Relaxed structures: Ag(111) on Mg2SiO4(100) (olivine structure)

The metal film is strained to fit the substrate, and the learned potential PET-MAD placed it. DFT then relaxed the substrate's upper half and the film's two nearest planes, with the rest of the film rigid.

The substrate's slab alone (32 Mg, 64 O and 16 Si atoms), relaxed in r2SCAN+rVV10:
112
Lattice="-5.9557 4.7432 0 -11.9114 -9.4864 0 0 0 29.3567" pbc="T T F"
Mg -13.403 -6.914 5.5
Mg -13.403 -2.17 5.5
Mg -7.447 -2.17 5.5
Mg -7.447 2.573 5.5
O -15.049 -6.077 5.678
O -11.757 -6.078 5.678
O -9.093 -6.077 5.678
O -11.757 -1.334 5.678
O -9.093 -1.334 5.678
O -5.801 -1.334 5.678
O -3.137 -1.334 5.678
O -5.801 3.409 5.678
Si -10.425 -6.73 6.357
Si -10.425 -1.987 6.357
Si -4.469 -1.987 6.357
Si -4.469 2.757 6.357
O -16.38 -3.578 6.511
O -10.424 -3.578 6.511
O -10.424 1.166 6.511
O -4.469 1.165 6.511
O -13.402 -8.232 6.859
O -13.402 -3.489 6.859
O -7.447 -3.489 6.859
O -7.447 1.255 6.859
Mg -17.819 -4.72 7.341
Mg -14.941 -4.72 7.342
Mg -11.864 -4.72 7.341
Mg -8.986 -4.72 7.342
Mg -11.864 0.024 7.341
Mg -8.986 0.024 7.342
Mg -5.908 0.023 7.341
Mg -3.03 0.024 7.342
O -10.424 -6.024 7.875
O -10.424 -1.28 7.875
O -4.469 -1.28 7.875
O -4.469 3.463 7.875
O -13.402 -5.875 8.245
O -7.446 -5.875 8.245
O -7.446 -1.131 8.245
O -1.491 -1.131 8.245
Si -13.402 -7.482 8.363
Si -13.402 -2.739 8.363
Si -7.446 -2.739 8.363
Si -7.446 2.004 8.363
O -12.104 -8.188 9.05
O -12.104 -3.444 9.05
O -6.149 -3.444 9.05
O -6.149 1.299 9.05
O -14.699 -3.445 9.05
O -8.743 -3.445 9.05
O -8.743 1.299 9.05
O -2.788 1.299 9.05
Mg -10.423 -7.156 9.618
Mg -10.423 -2.413 9.618
Mg -4.467 -2.413 9.618
Mg -4.467 2.33 9.618
Mg -13.402 -4.774 10.202
Mg -7.446 -4.774 10.202
Mg -7.446 -0.03 10.202
Mg -1.491 -0.03 10.202
O -15.082 -5.814 10.746
O -11.723 -5.814 10.746
O -9.126 -5.814 10.746
O -11.723 -1.071 10.746
O -9.126 -1.071 10.746
O -5.767 -1.071 10.746
O -3.171 -1.071 10.746
O -5.767 3.672 10.746
Si -16.38 -5.108 11.431
Si -10.425 -5.108 11.431
Si -10.425 -0.365 11.431
Si -4.469 -0.365 11.431
O -10.424 -8.244 11.55
O -10.424 -3.5 11.55
O -4.469 -3.5 11.55
O -4.469 1.243 11.55
O -13.403 -3.645 11.928
O -7.447 -3.645 11.928
O -7.447 1.098 11.928
O -1.491 1.098 11.928
Mg -14.843 -7.086 12.456
Mg -11.962 -7.086 12.455
Mg -14.843 -2.343 12.456
Mg -11.962 -2.343 12.455
Mg -8.887 -2.343 12.456
Mg -6.007 -2.343 12.455
Mg -8.887 2.4 12.456
Mg -6.007 2.4 12.455
O -16.38 -5.856 12.938
O -10.425 -5.856 12.938
O -10.425 -1.113 12.938
O -4.469 -1.113 12.938
O -13.402 -5.943 13.286
O -13.402 -1.2 13.286
O -7.447 -1.2 13.286
O -7.447 3.543 13.286
Si -13.403 -4.353 13.447
Si -7.447 -4.353 13.447
Si -7.447 0.391 13.447
Si -1.491 0.391 13.447
O -12.071 -8.443 14.124
O -14.735 -3.7 14.124
O -12.071 -3.7 14.124
O -8.779 -3.7 14.124
O -6.115 -3.7 14.124
O -8.779 1.043 14.124
O -6.115 1.043 14.124
O -2.823 1.043 14.124
Mg -16.381 -4.537 14.296
Mg -10.425 -4.537 14.296
Mg -10.425 0.206 14.296
Mg -4.469 0.206 14.296

The strained film alone (60 Ag atoms), relaxed in r2SCAN+rVV10:
60
Lattice="-5.9557 4.7432 0 -11.9114 -9.4864 0 0 0 29.3567" pbc="T T F"
Ag -11.812 -7.502 16.693
Ag -14.591 -6.553 16.693
Ag -9.429 -5.604 16.693
Ag -12.209 -4.656 16.693
Ag -14.988 -3.707 16.693
Ag -7.047 -3.707 16.693
Ag -9.826 -2.758 16.693
Ag -12.606 -1.81 16.693
Ag -4.665 -1.81 16.693
Ag -7.444 -0.861 16.693
Ag -10.223 0.087 16.693
Ag -2.283 0.087 16.693
Ag -5.062 1.036 16.693
Ag -7.841 1.985 16.693
Ag -5.459 3.882 16.693
Ag -10.166 -7.132 18.991
Ag -12.946 -6.184 18.991
Ag -15.725 -5.235 18.991
Ag -7.784 -5.235 18.991
Ag -10.563 -4.287 18.991
Ag -13.343 -3.338 18.991
Ag -5.402 -3.338 18.991
Ag -8.181 -2.389 18.991
Ag -10.96 -1.441 18.991
Ag -3.02 -1.441 18.991
Ag -5.799 -0.492 18.991
Ag -8.578 0.457 18.991
Ag -0.637 0.457 18.991
Ag -3.417 1.405 18.991
Ag -6.196 2.354 18.991
Ag -10.909 -8.65 21.289
Ag -13.688 -7.702 21.289
Ag -8.527 -6.753 21.289
Ag -11.306 -5.804 21.289
Ag -14.085 -4.856 21.289
Ag -6.144 -4.856 21.289
Ag -8.924 -3.907 21.289
Ag -11.703 -2.959 21.289
Ag -3.762 -2.959 21.289
Ag -6.541 -2.01 21.289
Ag -9.321 -1.061 21.289
Ag -1.38 -1.061 21.289
Ag -4.159 -0.113 21.289
Ag -6.938 0.836 21.289
Ag -4.556 2.733 21.289
Ag -11.968 -7.385 23.642
Ag -14.747 -6.437 23.642
Ag -9.585 -5.488 23.642
Ag -12.365 -4.54 23.642
Ag -15.144 -3.591 23.642
Ag -7.203 -3.591 23.642
Ag -9.982 -2.642 23.642
Ag -12.762 -1.694 23.642
Ag -4.821 -1.694 23.642
Ag -7.6 -0.745 23.642
Ag -10.38 0.204 23.642
Ag -2.438 0.204 23.642
Ag -5.218 1.152 23.642
Ag -7.997 2.101 23.642
Ag -5.615 3.998 23.642
